Relaxed surfaces of La3Nb2N6 (I4/mmm)

Miller indices refer to the conventional cell with roughly a = 4.1 Å, c = 20.2 Å. A slab's termination, or an adsorbate's site, needn't be the most stable one. Unless it was free, the lattice is the bulk crystal's, which may come from another functional.

A (001) slab (6 La, 12 N and 4 Nb atoms), relaxed in RPBE:
22
Lattice="4.1154 0 0 0 8.2308 0 0 0 23.6798" pbc="T T F"
N 4.104 0.332 7.824
N 4.104 3.802 7.824
La 2.046 2.067 8.068
La 2.046 6.183 8.36
Nb 4.104 0.07 9.704
Nb 4.104 4.065 9.704
N 4.104 6.183 9.815
N 2.046 0.001 10.06
N 2.046 4.133 10.06
N 4.104 2.067 10.289
La 2.046 2.067 11.756
La 2.046 6.183 11.918
N 4.104 6.183 13.386
N 2.046 0.018 13.615
N 2.046 4.117 13.615
N 4.104 2.067 13.86
Nb 4.104 4.185 13.971
Nb 4.104 8.18 13.971
La 2.046 2.067 15.314
La 2.046 6.183 15.606
N 4.104 4.448 15.851
N 4.104 7.917 15.851

A (001) slab with O added as an adsorbate (12 La, 24 N, 8 Nb and 1 O atoms), relaxed in RPBE with the first 24 atoms held:
45
Lattice="8.2308 0 0 0 8.2308 0 0 0 23.6798" pbc="T T F"
N 4.104 0.332 6.574
N 8.219 0.332 6.574
N 4.104 3.802 6.574
N 8.219 3.802 6.574
La 2.046 2.067 6.818
La 6.161 2.067 6.818
La 2.046 6.183 7.11
La 6.161 6.183 7.11
Nb 4.104 0.07 8.454
Nb 8.219 0.07 8.454
Nb 4.104 4.065 8.454
Nb 8.219 4.065 8.454
N 4.104 6.183 8.565
N 8.219 6.183 8.565
N 2.046 0.001 8.81
N 6.161 0.001 8.81
N 2.046 4.133 8.81
N 6.161 4.133 8.81
N 4.104 2.067 9.039
N 8.219 2.067 9.039
La 2.046 2.067 10.506
La 6.161 2.067 10.506
La 2.046 6.183 10.668
La 6.161 6.183 10.668
N 6.17 0.098 12.108
N 6.17 4.037 12.108
N 0.018 6.183 12.064
N 4.103 2.067 12.245
N 2.051 0.032 12.264
N 0.047 2.067 12.34
N 2.051 4.103 12.264
N 4.162 6.183 12.361
Nb 4.116 0.004 12.635
Nb 4.116 4.13 12.635
Nb 8.156 4.15 12.619
Nb 8.156 8.215 12.619
La 1.962 2.067 14.067
La 6.08 2.067 14.134
N 0.045 0.028 14.51
N 4.326 0.237 14.497
N 4.326 3.897 14.497
N 0.045 4.106 14.51
La 1.479 6.183 14.649
La 5.022 6.183 15.195
O 3.127 6.183 16.109

A (001) slab (12 La, 24 N and 8 Nb atoms), relaxed in RPBE with the first 24 atoms held:
44
Lattice="8.2308 0 0 0 8.2308 0 0 0 23.6798" pbc="T T F"
N 4.104 0.332 6.574
N 8.219 0.332 6.574
N 4.104 3.802 6.574
N 8.219 3.802 6.574
La 2.046 2.067 6.818
La 6.161 2.067 6.818
La 2.046 6.183 7.11
La 6.161 6.183 7.11
Nb 4.104 0.07 8.454
Nb 8.219 0.07 8.454
Nb 4.104 4.065 8.454
Nb 8.219 4.065 8.454
N 4.104 6.183 8.565
N 8.219 6.183 8.565
N 2.046 0.001 8.81
N 6.161 0.001 8.81
N 2.046 4.133 8.81
N 6.161 4.133 8.81
N 4.104 2.067 9.039
N 8.219 2.067 9.039
La 2.046 2.067 10.506
La 6.161 2.067 10.506
La 2.046 6.183 10.668
La 6.161 6.183 10.668
N 4.102 6.183 12.136
N 8.215 6.183 12.134
N 2.046 0.017 12.363
N 6.159 0.023 12.353
N 2.046 4.118 12.363
N 6.159 4.111 12.353
N 4.1 2.067 12.609
N 8.222 2.067 12.597
Nb 4.106 4.182 12.717
Nb 8.218 4.183 12.715
Nb 4.106 8.183 12.717
Nb 8.218 8.182 12.715
La 2.044 2.067 14.057
La 6.172 2.067 14.06
La 2.064 6.183 14.338
La 6.163 6.183 14.347
N 8.2 4.434 14.595
N 4.098 4.453 14.597
N 4.098 7.912 14.597
N 8.2 7.931 14.595
